Relaxed structures from a DFT study of an adatom of S on free-standing monolayer MoS2 (2H) under 2% biaxial compression

They can include metastable forms and reference structures, such as a clean host or a free molecule. Learned potentials proposed many of the starting structures, and made any amorphous part.

A slab (Mo36S73, charge +2), relaxed in r2SCAN+rVV10:
109
Lattice="18.6531 0 0 -9.3265 16.154 0 0 0 19" pbc="T T F"
S 0.008 1.804 6.975
S 3.109 1.792 6.991
S 6.217 1.796 6.992
S 9.327 1.792 6.992
S 12.429 1.791 6.99
S 15.537 1.81 6.977
S -1.556 4.485 6.994
S 1.555 4.494 6.991
S 4.666 4.487 6.991
S 7.768 4.482 6.99
S 10.877 4.49 6.99
S 13.99 4.489 6.991
S -3.11 7.184 6.993
S 0.004 7.181 6.994
S 3.106 7.178 6.994
S 6.214 7.18 6.992
S 9.329 7.176 6.99
S 12.433 7.177 6.991
S -4.659 9.871 6.994
S -1.556 9.87 6.997
S 1.553 9.876 6.998
S 4.664 9.869 6.995
S 7.768 9.865 6.988
S 10.881 9.872 6.993
S -6.219 12.562 6.996
S -3.11 12.567 6.997
S 0.004 12.564 6.999
S 3.105 12.561 7
S 6.204 12.56 6.988
S 9.34 12.554 6.981
S -7.765 15.258 6.98
S -4.656 15.255 6.992
S -1.557 15.251 6.995
S 1.55 15.258 6.995
S 4.657 15.251 6.988
S 7.768 15.252 7.008
Mo 0.018 0.017 8.555
Mo 6.22 0.003 8.573
Mo 9.321 -0.001 8.574
Mo 15.524 0.028 8.56
Mo 1.552 2.698 8.567
Mo 4.66 2.691 8.57
Mo 7.773 2.69 8.571
Mo 10.88 2.695 8.57
Mo 13.984 2.69 8.567
Mo 17.101 2.679 8.565
Mo -3.109 5.39 8.57
Mo -0.002 5.384 8.571
Mo 3.112 5.382 8.571
Mo 6.22 5.386 8.57
Mo 9.32 5.382 8.57
Mo 12.435 5.382 8.57
Mo -1.552 8.073 8.574
Mo 1.556 8.08 8.575
Mo 4.659 8.075 8.573
Mo 7.773 8.072 8.569
Mo 10.881 8.078 8.571
Mo 13.984 8.075 8.572
Mo -6.215 10.765 8.573
Mo -3.108 10.773 8.575
Mo -0.004 10.768 8.577
Mo 3.111 10.766 8.578
Mo 6.219 10.769 8.57
Mo 9.319 10.766 8.568
Mo 7.78 13.425 8.562
Mo -7.777 13.469 8.57
Mo -4.668 13.463 8.574
Mo -1.552 13.459 8.577
Mo 1.556 13.466 8.578
Mo 4.661 13.462 8.579
Mo -6.214 16.146 8.568
Mo 3.108 16.15 8.571
S 0.006 1.793 10.148
S 3.107 1.792 10.146
S 12.43 1.794 10.149
S 15.539 1.802 10.15
S -1.557 4.477 10.145
S 1.554 4.49 10.149
S 10.877 4.49 10.149
S 13.991 4.487 10.147
S 6.217 7.18 10.15
S 9.328 7.176 10.149
S 10.877 9.872 10.148
S 7.759 15.236 10.105
S -7.776 15.265 10.148
S 6.216 1.798 10.151
S 9.328 1.795 10.151
S 4.667 4.486 10.15
S 7.769 4.483 10.151
S -3.111 7.181 10.152
S 0.003 7.177 10.153
S 3.107 7.175 10.153
S 12.431 7.175 10.151
S -4.661 9.87 10.153
S -1.558 9.867 10.155
S 1.553 9.873 10.156
S 4.669 9.868 10.153
S 7.77 9.863 10.15
S -6.224 12.563 10.15
S -3.112 12.567 10.154
S 0.003 12.564 10.157
S 3.107 12.561 10.158
S 6.219 12.559 10.154
S 9.331 12.556 10.151
S -4.66 15.258 10.152
S -1.558 15.255 10.155
S 1.552 15.263 10.154
S 4.665 15.263 10.152
S 7.744 15.217 12.025

A slab (Mo36S73, charge +2, net moment 2 μB), relaxed in r2SCAN+rVV10:
109
Lattice="18.6531 0 0 -9.3265 16.154 0 0 0 19" pbc="T T F"
S 0.004 1.806 6.978
S 3.112 1.796 6.985
S 6.22 1.795 6.986
S 9.326 1.795 6.986
S 12.433 1.796 6.986
S 15.542 1.805 6.978
S -1.554 4.487 6.992
S 1.557 4.49 6.988
S 4.665 4.488 6.986
S 7.773 4.487 6.984
S 10.881 4.489 6.986
S 13.989 4.49 6.988
S -3.108 7.18 6.99
S 0 7.18 6.99
S 3.109 7.18 6.988
S 6.218 7.178 6.986
S 9.328 7.178 6.986
S 12.437 7.18 6.988
S -4.662 9.872 6.99
S -1.554 9.872 6.991
S 1.555 9.872 6.99
S 4.662 9.869 6.988
S 7.773 9.869 6.985
S 10.883 9.869 6.988
S -6.217 12.564 6.992
S -3.108 12.564 6.99
S 0 12.564 6.99
S 3.109 12.564 6.992
S 6.211 12.556 6.977
S 9.335 12.557 6.978
S -7.761 15.254 6.978
S -4.66 15.256 6.988
S -1.554 15.256 6.988
S 1.552 15.257 6.988
S 4.654 15.254 6.978
S 7.773 15.257 7.006
Mo 0.028 0.016 8.557
Mo 3.111 0 8.564
Mo 6.22 0 8.567
Mo 9.326 0 8.567
Mo 12.435 0 8.565
Mo 15.518 0.016 8.557
Mo 1.556 2.693 8.564
Mo 4.665 2.693 8.564
Mo 7.773 2.695 8.565
Mo 10.88 2.693 8.565
Mo 13.99 2.694 8.565
Mo 17.1 2.685 8.568
Mo -3.11 5.385 8.569
Mo 0.002 5.385 8.569
Mo 3.111 5.386 8.567
Mo 6.22 5.383 8.565
Mo 9.325 5.383 8.565
Mo 12.435 5.386 8.567
Mo -4.664 8.076 8.569
Mo -1.554 8.077 8.57
Mo 1.556 8.076 8.569
Mo 4.664 8.075 8.567
Mo 7.773 8.076 8.564
Mo 10.882 8.076 8.567
Mo -6.218 10.768 8.569
Mo -3.109 10.77 8.57
Mo 0.001 10.769 8.57
Mo 3.11 10.768 8.569
Mo 6.218 10.768 8.564
Mo 9.328 10.768 8.564
Mo 7.772 13.43 8.557
Mo -4.662 13.463 8.569
Mo -1.554 13.463 8.569
Mo 1.554 13.463 8.569
Mo 4.67 13.465 8.567
Mo 10.876 13.465 8.568
S 0.007 1.796 10.148
S 3.113 1.797 10.144
S 6.219 1.796 10.144
S 9.326 1.796 10.145
S 12.432 1.797 10.144
S 15.539 1.796 10.148
S -1.554 4.484 10.146
S 1.558 4.487 10.146
S 4.666 4.487 10.144
S 7.773 4.487 10.146
S 10.88 4.487 10.145
S 13.988 4.487 10.146
S -3.109 7.179 10.149
S 0.001 7.179 10.149
S 3.111 7.179 10.147
S 6.219 7.178 10.144
S 9.326 7.178 10.144
S 12.435 7.179 10.148
S -4.663 9.872 10.149
S -1.554 9.872 10.149
S 1.556 9.872 10.149
S 4.665 9.869 10.145
S 7.773 9.868 10.144
S 10.88 9.869 10.146
S -6.22 12.566 10.147
S -3.108 12.565 10.149
S 0.001 12.565 10.149
S 3.113 12.566 10.146
S 6.22 12.558 10.147
S 9.325 12.558 10.147
S -7.768 15.261 10.147
S -4.661 15.259 10.146
S -1.554 15.258 10.148
S 1.554 15.259 10.146
S 4.66 15.261 10.147
S 7.774 15.256 10.101
S 7.777 15.255 12.023

A slab (Mo36S73, charge +1, net moment 1 μB), relaxed in r2SCAN+rVV10:
109
Lattice="18.6531 0 0 -9.3265 16.154 0 0 0 19" pbc="T T F"
S -0.005 1.808 6.977
S 3.114 1.805 6.978
S 6.218 1.792 6.992
S 9.326 1.794 6.992
S 12.435 1.794 6.992
S 15.542 1.794 6.99
S -1.554 4.491 6.991
S 1.555 4.486 6.994
S 4.664 4.491 6.991
S 7.774 4.487 6.991
S 10.88 4.484 6.99
S 13.988 4.488 6.991
S -3.109 7.178 6.992
S -0.001 7.181 6.992
S 3.11 7.18 6.993
S 6.217 7.178 6.992
S 9.324 7.178 6.99
S 12.437 7.178 6.99
S -4.663 9.87 6.992
S -1.553 9.872 6.993
S 1.554 9.871 6.994
S 4.662 9.873 6.994
S 7.771 9.87 6.992
S 10.88 9.868 6.987
S -6.206 12.556 6.98
S -3.108 12.563 6.994
S -0.001 12.565 6.995
S 3.11 12.565 6.995
S 6.216 12.563 6.995
S 9.314 12.557 6.982
S -7.774 15.253 7.006
S -4.656 15.254 6.983
S -1.55 15.256 6.992
S 1.554 15.254 6.994
S 4.659 15.257 6.992
S 7.764 15.254 6.983
Mo 3.127 0.018 8.558
Mo 9.328 0 8.571
Mo 12.433 0 8.571
Mo 18.633 0.022 8.556
Mo -1.554 2.694 8.566
Mo 1.555 2.682 8.565
Mo 4.661 2.695 8.567
Mo 7.771 2.692 8.569
Mo 10.881 2.691 8.569
Mo 13.99 2.693 8.568
Mo -3.11 5.383 8.569
Mo 0 5.386 8.57
Mo 3.11 5.385 8.57
Mo 6.219 5.383 8.57
Mo 9.328 5.384 8.569
Mo 12.433 5.384 8.568
Mo -4.663 8.076 8.569
Mo -1.556 8.077 8.571
Mo 1.555 8.075 8.571
Mo 4.665 8.077 8.571
Mo 7.771 8.076 8.569
Mo 10.881 8.074 8.567
Mo -3.109 10.767 8.571
Mo 0.001 10.77 8.572
Mo 3.108 10.769 8.572
Mo 6.218 10.767 8.572
Mo 9.328 10.767 8.566
Mo 12.432 10.768 8.566
Mo 10.882 13.428 8.558
Mo -4.667 13.463 8.569
Mo -1.557 13.463 8.572
Mo 1.555 13.46 8.573
Mo 4.665 13.465 8.573
Mo 7.774 13.464 8.57
Mo -3.107 16.148 8.568
Mo 6.216 16.151 8.567
S -0.004 1.797 10.147
S 3.113 1.795 10.147
S 6.217 1.793 10.145
S 9.325 1.796 10.148
S 12.436 1.796 10.147
S 15.543 1.795 10.145
S -1.554 4.488 10.146
S 1.554 4.479 10.144
S 4.664 4.488 10.147
S 7.774 4.487 10.147
S 10.88 4.485 10.148
S 13.988 4.488 10.147
S -3.11 7.177 10.148
S -0.001 7.18 10.149
S 3.11 7.179 10.149
S 6.218 7.177 10.148
S 9.326 7.179 10.146
S 12.435 7.178 10.146
S -4.667 9.871 10.146
S -1.554 9.872 10.15
S 7.775 9.87 10.147
S 10.88 9.867 10.146
S -6.218 12.558 10.148
S -3.113 12.564 10.148
S 6.22 12.564 10.149
S 9.327 12.559 10.147
S -7.776 15.239 10.099
S -4.666 15.261 10.146
S -1.553 15.258 10.15
S 1.554 15.256 10.15
S 4.662 15.26 10.149
S 7.774 15.263 10.146
S 1.554 9.869 10.15
S 4.663 9.872 10.15
S -0.002 12.565 10.15
S 3.111 12.565 10.15
S -7.787 15.224 12.023

A slab (Mo36S73), relaxed in r2SCAN+rVV10:
109
Lattice="18.6531 0 0 -9.3265 16.154 0 0 0 19" pbc="T T F"
S -0.002 1.807 6.979
S 3.111 1.807 6.979
S 6.219 1.795 6.991
S 9.328 1.794 6.993
S 12.435 1.794 6.993
S 15.544 1.795 6.991
S -1.554 4.491 6.993
S 1.555 4.49 6.994
S 4.664 4.491 6.993
S 7.773 4.487 6.992
S 10.882 4.487 6.993
S 13.991 4.487 6.993
S -3.107 7.18 6.995
S 0.001 7.181 6.997
S 3.109 7.181 6.997
S 6.217 7.18 6.995
S 9.327 7.179 6.992
S 12.437 7.179 6.992
S -4.659 9.869 6.993
S -1.552 9.871 6.997
S 1.555 9.872 6.998
S 4.662 9.871 6.997
S 7.769 9.869 6.992
S 10.882 9.871 6.991
S -6.207 12.556 6.979
S -3.106 12.562 6.995
S 0.001 12.563 6.997
S 3.108 12.563 6.997
S 6.216 12.562 6.994
S 9.317 12.556 6.979
S -7.772 15.256 7
S -4.651 15.251 6.979
S -1.55 15.254 6.993
S 1.555 15.255 6.995
S 4.66 15.254 6.993
S 7.76 15.251 6.979
Mo 3.132 0.013 8.553
Mo 9.328 0 8.571
Mo 12.435 0 8.571
Mo 18.63 0.013 8.553
Mo -1.552 2.695 8.566
Mo 1.555 2.689 8.565
Mo 4.662 2.695 8.566
Mo 7.773 2.692 8.569
Mo 10.882 2.692 8.57
Mo 13.99 2.692 8.569
Mo -3.109 5.385 8.571
Mo 0 5.385 8.572
Mo 3.11 5.385 8.572
Mo 6.219 5.385 8.571
Mo 9.327 5.384 8.569
Mo 12.436 5.384 8.569
Mo -4.663 8.076 8.571
Mo -1.554 8.077 8.574
Mo 1.555 8.076 8.575
Mo 4.664 8.077 8.574
Mo 7.773 8.076 8.57
Mo 10.882 8.076 8.568
Mo -6.214 10.769 8.566
Mo -3.108 10.768 8.572
Mo 0 10.769 8.575
Mo 3.109 10.769 8.575
Mo 6.218 10.768 8.572
Mo 9.324 10.769 8.566
Mo 10.881 13.435 8.553
Mo -4.665 13.463 8.564
Mo -1.553 13.462 8.572
Mo 1.555 13.461 8.574
Mo 4.663 13.462 8.572
Mo 7.775 13.463 8.564
Mo -3.107 16.15 8.566
Mo 6.217 16.151 8.566
S -0.002 1.792 10.142
S 3.112 1.792 10.142
S 6.217 1.794 10.143
S 9.327 1.795 10.147
S 12.436 1.795 10.147
S 15.546 1.794 10.143
S -1.555 4.486 10.147
S 1.555 4.482 10.146
S 4.665 4.486 10.147
S 7.773 4.486 10.146
S 10.881 4.487 10.146
S 13.99 4.486 10.147
S -3.11 7.178 10.149
S 6.219 7.178 10.149
S 9.328 7.179 10.146
S 12.435 7.179 10.146
S -4.664 9.871 10.147
S 7.774 9.871 10.147
S 10.881 9.872 10.143
S -6.221 12.563 10.142
S -3.113 12.566 10.146
S 6.223 12.566 10.146
S 9.33 12.563 10.141
S -7.772 15.256 10.095
S -4.663 15.259 10.142
S -1.554 15.257 10.147
S 1.555 15.258 10.149
S 4.664 15.257 10.147
S 7.773 15.26 10.142
S 0 7.178 10.151
S 3.11 7.178 10.151
S -1.555 9.872 10.151
S 1.555 9.871 10.152
S 4.665 9.872 10.151
S 0 12.565 10.151
S 3.11 12.565 10.151
S -7.773 15.256 12.021

A slab (Mo36S73), relaxed in HSE06:
109
Lattice="18.5239 0 0 -9.262 16.0422 0 0 0 19" pbc="T T F"
S -0.002 1.794 6.986
S 3.089 1.794 6.985
S 6.175 1.782 6.995
S 9.263 1.781 6.996
S 12.35 1.782 6.996
S 15.437 1.782 6.995
S -1.544 4.46 6.997
S 1.544 4.458 6.999
S 4.631 4.46 6.996
S 7.718 4.456 6.995
S 10.806 4.456 6.995
S 13.894 4.457 6.996
S -3.086 7.131 6.998
S 0 7.131 7
S 3.087 7.131 7
S 6.173 7.13 6.998
S 9.261 7.13 6.995
S 12.35 7.13 6.996
S -4.628 9.802 6.996
S -1.543 9.804 7
S 1.543 9.804 7.002
S 4.629 9.803 7
S 7.715 9.801 6.996
S 10.806 9.803 6.995
S -6.165 12.47 6.985
S -3.085 12.476 6.998
S 0.001 12.476 7
S 3.086 12.476 7
S 6.172 12.476 6.998
S 9.253 12.47 6.986
S -4.62 15.147 6.985
S -1.54 15.149 6.996
S 1.544 15.149 6.998
S 4.628 15.149 6.997
S 7.707 15.147 6.986
S -7.718 15.151 7.007
Mo 3.109 0.013 8.553
Mo 9.263 0 8.566
Mo 12.349 0 8.566
Mo 18.502 0.012 8.553
Mo -1.542 2.676 8.563
Mo 1.544 2.671 8.562
Mo 4.629 2.676 8.562
Mo 7.719 2.673 8.563
Mo 10.806 2.673 8.564
Mo 13.893 2.674 8.564
Mo -3.087 5.348 8.566
Mo 0 5.348 8.567
Mo 3.088 5.347 8.567
Mo 6.175 5.347 8.565
Mo 9.262 5.347 8.564
Mo 12.35 5.347 8.564
Mo -4.631 8.021 8.566
Mo -1.543 8.021 8.569
Mo 1.544 8.021 8.57
Mo 4.631 8.021 8.568
Mo 7.718 8.02 8.565
Mo 10.806 8.021 8.563
Mo -6.171 10.695 8.562
Mo -3.088 10.694 8.567
Mo 0 10.695 8.57
Mo 3.087 10.695 8.57
Mo 6.174 10.694 8.567
Mo 9.258 10.694 8.562
Mo 10.806 13.343 8.553
Mo -4.633 13.37 8.561
Mo -1.543 13.369 8.567
Mo 1.543 13.368 8.569
Mo 4.63 13.369 8.567
Mo 7.72 13.37 8.562
Mo -3.086 16.039 8.562
Mo 6.173 16.039 8.563
S -0.003 1.782 10.131
S 3.091 1.782 10.131
S 6.175 1.782 10.13
S 9.262 1.783 10.133
S 12.35 1.783 10.133
S 15.437 1.782 10.131
S -1.545 4.456 10.134
S 1.544 4.452 10.134
S 4.632 4.456 10.134
S 7.719 4.455 10.133
S 10.806 4.456 10.133
S 13.893 4.456 10.133
S -3.088 7.13 10.136
S 0 7.129 10.138
S 3.088 7.128 10.138
S 6.176 7.129 10.135
S 9.263 7.129 10.133
S 12.349 7.13 10.133
S -4.632 9.803 10.134
S -1.545 9.804 10.138
S 1.543 9.804 10.138
S 4.632 9.804 10.138
S 7.719 9.802 10.134
S 10.806 9.803 10.13
S -6.176 12.474 10.131
S -3.091 12.48 10.133
S -0.001 12.478 10.138
S 3.088 12.478 10.138
S 6.178 12.479 10.133
S 9.264 12.474 10.13
S -7.718 15.15 10.088
S -4.63 15.154 10.13
S -1.544 15.152 10.134
S 1.544 15.152 10.136
S 4.631 15.152 10.134
S 7.717 15.154 10.131
S -7.718 15.152 12.015

A slab (Mo36S73, charge -1, net moment 1 μB), relaxed in r2SCAN+rVV10:
109
Lattice="18.6531 0 0 -9.3265 16.154 0 0 0 19" pbc="T T F"
S -7.771 15.257 6.915
S 0.004 1.793 6.951
S 3.106 1.793 6.95
S 6.218 1.794 6.955
S 9.327 1.794 6.956
S 12.436 1.795 6.956
S 15.545 1.794 6.956
S -1.552 4.487 6.957
S 1.555 4.484 6.958
S 4.661 4.487 6.957
S 7.772 4.487 6.956
S 10.882 4.487 6.955
S 13.991 4.487 6.956
S -3.107 7.18 6.958
S 0.001 7.181 6.959
S 3.109 7.181 6.959
S 6.216 7.18 6.958
S 9.327 7.179 6.956
S 12.436 7.179 6.956
S -4.661 9.874 6.957
S -1.552 9.871 6.959
S 1.555 9.872 6.958
S 4.662 9.871 6.958
S 7.771 9.874 6.957
S 10.882 9.872 6.955
S -6.217 12.568 6.951
S -3.111 12.565 6.958
S 0.002 12.563 6.959
S 3.108 12.563 6.959
S 6.221 12.566 6.958
S 9.327 12.567 6.95
S -4.665 15.254 6.95
S -1.555 15.254 6.957
S 1.555 15.254 6.958
S 4.665 15.254 6.957
S 7.775 15.254 6.951
Mo 6.218 0.002 8.532
Mo 9.327 -0.001 8.534
Mo 12.436 -0.001 8.534
Mo 15.544 0.002 8.532
Mo 1.555 2.687 8.532
Mo 4.666 2.691 8.532
Mo 7.772 2.692 8.532
Mo 10.881 2.693 8.533
Mo 13.991 2.692 8.532
Mo 17.097 2.691 8.532
Mo -3.108 5.384 8.534
Mo 0.003 5.385 8.535
Mo 3.107 5.385 8.535
Mo 6.218 5.384 8.533
Mo 9.328 5.384 8.533
Mo 12.435 5.384 8.533
Mo -4.662 8.077 8.534
Mo -1.553 8.077 8.536
Mo 1.555 8.078 8.537
Mo 4.663 8.077 8.536
Mo 7.772 8.077 8.533
Mo 10.881 8.077 8.532
Mo -3.107 10.771 8.535
Mo 0.002 10.768 8.537
Mo 3.108 10.768 8.537
Mo 6.217 10.771 8.535
Mo 9.329 10.767 8.532
Mo 12.434 10.767 8.532
Mo -7.772 13.488 8.526
Mo -4.667 13.464 8.532
Mo -1.555 13.459 8.535
Mo 1.555 13.461 8.536
Mo 4.665 13.459 8.535
Mo 7.777 13.464 8.531
Mo -9.304 16.141 8.526
Mo -6.239 16.141 8.526
S 0.002 1.789 10.111
S 3.108 1.789 10.111
S 6.218 1.794 10.109
S 9.326 1.796 10.111
S 12.437 1.796 10.111
S 15.545 1.794 10.109
S -1.552 4.485 10.111
S 1.555 4.479 10.111
S 4.662 4.484 10.11
S 7.773 4.485 10.111
S 10.881 4.487 10.11
S 13.99 4.485 10.111
S -3.109 7.179 10.111
S 0.001 7.179 10.114
S 3.109 7.179 10.114
S 6.219 7.179 10.111
S 9.329 7.179 10.111
S 12.434 7.18 10.111
S -4.664 9.874 10.111
S -1.554 9.872 10.114
S 1.555 9.872 10.115
S 4.664 9.872 10.114
S 7.774 9.874 10.11
S 10.881 9.872 10.109
S -6.222 12.568 10.111
S -3.115 12.568 10.111
S 0 12.564 10.114
S 3.11 12.564 10.114
S 6.225 12.568 10.111
S 9.331 12.568 10.111
S -7.772 15.257 10.131
S -4.668 15.258 10.111
S -1.557 15.256 10.11
S 1.555 15.257 10.111
S 4.667 15.256 10.111
S 7.778 15.258 10.111
S -7.768 15.261 12.085

A slab (Mo36S73, charge -1, net moment 1 μB), relaxed in HSE06:
109
Lattice="18.5239 0 0 -9.262 16.0422 0 0 0 19" pbc="T T F"
S -7.719 15.151 6.911
S 0.005 1.777 6.955
S 3.083 1.777 6.955
S 6.174 1.782 6.955
S 9.262 1.781 6.954
S 12.35 1.781 6.954
S 15.438 1.782 6.955
S -1.541 4.454 6.956
S 1.544 4.451 6.958
S 4.628 4.454 6.956
S 7.717 4.456 6.954
S 10.806 4.456 6.954
S 13.894 4.456 6.954
S -3.086 7.131 6.956
S 0.001 7.13 6.957
S 3.087 7.13 6.957
S 6.173 7.131 6.956
S 9.262 7.131 6.954
S 12.35 7.131 6.954
S -4.631 9.807 6.956
S -1.543 9.804 6.957
S 1.544 9.803 6.958
S 4.631 9.804 6.957
S 7.719 9.807 6.956
S 10.806 9.805 6.955
S -6.178 12.484 6.955
S -3.092 12.48 6.958
S 0 12.476 6.957
S 3.088 12.477 6.957
S 6.179 12.479 6.958
S 9.266 12.484 6.955
S -1.547 15.149 6.956
S 1.544 15.149 6.956
S 4.634 15.149 6.956
S 7.725 15.15 6.955
S -4.638 15.15 6.955
Mo 6.176 0.004 8.524
Mo 9.261 -0.001 8.524
Mo 12.35 -0.001 8.524
Mo 15.436 0.004 8.524
Mo 1.544 2.67 8.525
Mo 4.635 2.673 8.524
Mo 7.719 2.674 8.522
Mo 10.806 2.673 8.522
Mo 13.893 2.674 8.522
Mo 16.977 2.672 8.524
Mo -3.086 5.347 8.524
Mo 0.002 5.347 8.526
Mo 3.086 5.347 8.526
Mo 6.174 5.347 8.524
Mo 9.262 5.347 8.522
Mo 12.35 5.347 8.522
Mo -4.63 8.022 8.524
Mo -1.543 8.021 8.526
Mo 1.544 8.022 8.526
Mo 4.631 8.021 8.526
Mo 7.718 8.022 8.524
Mo 10.806 8.021 8.522
Mo -3.087 10.696 8.526
Mo 0.001 10.694 8.526
Mo 3.087 10.694 8.526
Mo 6.174 10.696 8.526
Mo 9.265 10.691 8.524
Mo 12.346 10.692 8.524
Mo -7.718 13.404 8.524
Mo -4.635 13.37 8.525
Mo -1.545 13.367 8.526
Mo 1.544 13.368 8.526
Mo 4.633 13.367 8.526
Mo 7.722 13.37 8.525
Mo -9.232 16.025 8.523
Mo -6.205 16.025 8.524
S 0.001 1.778 10.096
S 3.087 1.778 10.096
S 6.176 1.783 10.092
S 9.262 1.783 10.092
S 12.35 1.783 10.091
S 15.436 1.783 10.092
S 1.544 4.45 10.094
S -1.542 4.454 10.093
S 4.63 4.454 10.093
S 7.719 4.455 10.092
S 10.806 4.456 10.09
S 13.893 4.455 10.091
S -3.088 7.13 10.092
S 0 7.129 10.095
S 3.087 7.129 10.095
S 6.175 7.13 10.092
S 9.263 7.13 10.092
S 12.349 7.13 10.092
S -4.632 9.806 10.093
S -1.544 9.804 10.095
S 1.544 9.803 10.095
S 4.631 9.804 10.095
S 7.72 9.806 10.093
S 10.806 9.802 10.092
S -6.178 12.48 10.096
S -3.093 12.48 10.094
S 0 12.477 10.095
S 3.088 12.477 10.095
S 6.18 12.48 10.094
S 9.266 12.48 10.096
S -7.719 15.152 10.133
S -4.635 15.153 10.096
S -1.547 15.151 10.093
S 1.544 15.151 10.092
S 4.634 15.151 10.093
S 7.723 15.152 10.097
S -7.72 15.154 12.089

A slab (Mo36S73, charge -2), relaxed in r2SCAN+rVV10:
109
Lattice="18.6531 0 0 -9.3265 16.154 0 0 0 19" pbc="T T F"
S -7.771 15.257 6.831
S 0.007 1.775 6.934
S 3.104 1.775 6.934
S 6.218 1.794 6.927
S 9.327 1.794 6.924
S 12.437 1.794 6.923
S 15.546 1.794 6.926
S -1.547 4.484 6.925
S 1.555 4.474 6.929
S 4.659 4.484 6.925
S 7.772 4.487 6.924
S 10.882 4.487 6.924
S 13.992 4.487 6.923
S -3.105 7.181 6.926
S 0.002 7.18 6.926
S 3.109 7.18 6.926
S 6.217 7.181 6.926
S 9.328 7.181 6.924
S 12.437 7.181 6.924
S -4.662 9.879 6.925
S -1.553 9.873 6.926
S 1.556 9.872 6.925
S 4.664 9.873 6.926
S 7.773 9.879 6.925
S 10.882 9.873 6.927
S -6.231 12.579 6.934
S -3.119 12.571 6.929
S 0.001 12.563 6.926
S 3.11 12.563 6.926
S 6.23 12.571 6.929
S 9.342 12.579 6.934
S -4.682 15.261 6.934
S -1.559 15.253 6.926
S 1.555 15.254 6.926
S 4.67 15.253 6.925
S 7.793 15.261 6.934
Mo 6.224 0.009 8.505
Mo 15.54 0.009 8.505
Mo 1.556 2.684 8.507
Mo 4.675 2.692 8.505
Mo 7.774 2.693 8.501
Mo 10.882 2.692 8.501
Mo 13.99 2.693 8.501
Mo 17.089 2.693 8.505
Mo -3.105 5.384 8.501
Mo 0.006 5.383 8.504
Mo 3.105 5.383 8.504
Mo 6.216 5.384 8.502
Mo 9.327 5.385 8.501
Mo 12.437 5.385 8.501
Mo -4.661 8.08 8.501
Mo -1.552 8.078 8.503
Mo 1.556 8.079 8.503
Mo 4.663 8.078 8.503
Mo 7.772 8.08 8.501
Mo 10.882 8.076 8.501
Mo -3.107 10.774 8.504
Mo 0.003 10.768 8.503
Mo 3.108 10.768 8.503
Mo 6.218 10.774 8.504
Mo 9.333 10.76 8.505
Mo 12.431 10.76 8.505
Mo -4.67 13.466 8.507
Mo -1.557 13.458 8.504
Mo 1.556 13.46 8.503
Mo 4.668 13.458 8.504
Mo 7.781 13.466 8.507
Mo -7.771 13.551 8.511
Mo -9.249 16.109 8.511
Mo -6.293 16.11 8.511
Mo -0.001 16.152 8.502
Mo 3.112 16.152 8.501
S 0.001 1.784 10.087
S 3.11 1.784 10.087
S 6.221 1.796 10.08
S 9.327 1.796 10.079
S 12.437 1.796 10.079
S 15.543 1.796 10.08
S -1.55 4.485 10.082
S 1.555 4.476 10.083
S 4.661 4.485 10.082
S 7.774 4.486 10.079
S 10.882 4.487 10.077
S 13.99 4.486 10.079
S -3.107 7.18 10.077
S 0.002 7.18 10.081
S 3.109 7.18 10.081
S 6.218 7.18 10.078
S 9.329 7.18 10.079
S 12.435 7.18 10.079
S -4.662 9.876 10.082
S -1.553 9.873 10.081
S 1.556 9.872 10.081
S 4.664 9.873 10.081
S 7.773 9.876 10.082
S 10.882 9.869 10.08
S -6.226 12.57 10.087
S -3.117 12.57 10.083
S 0.001 12.563 10.081
S 3.11 12.563 10.081
S 6.228 12.57 10.083
S 9.336 12.569 10.087
S -4.671 15.261 10.087
S -1.557 15.255 10.082
S 1.556 15.256 10.078
S 4.668 15.255 10.082
S 7.782 15.261 10.087
S -7.772 15.257 10.187
S -7.773 15.259 12.169
